Relaxed structures from a DFT study of the gas-phase silylation Ti(CH3)Cl3 + Si2H6 → Ti(SiH3)(CH3)Cl2 + SiH3Cl

They can include metastable forms and fragments. Learned potentials proposed many of the starting structures.

A free molecule (1 C, 2 Cl, 6 H, 1 Si and 1 Ti atoms, singlet), relaxed in ωB97X-D3(BJ):
11
pbc="F F F"
Ti -0.542 -0.341 -0.903
C -1.082 -0.929 0.952
H -1.392 -0.074 1.574
H -0.278 -1.498 1.445
H -1.952 -1.595 0.786
Cl 0.442 -1.95 -2.009
Cl -1.943 1.114 -1.737
Si 1.395 1.101 -0.143
H 2.388 0.272 0.594
H 2.062 1.724 -1.319
H 0.903 2.176 0.762
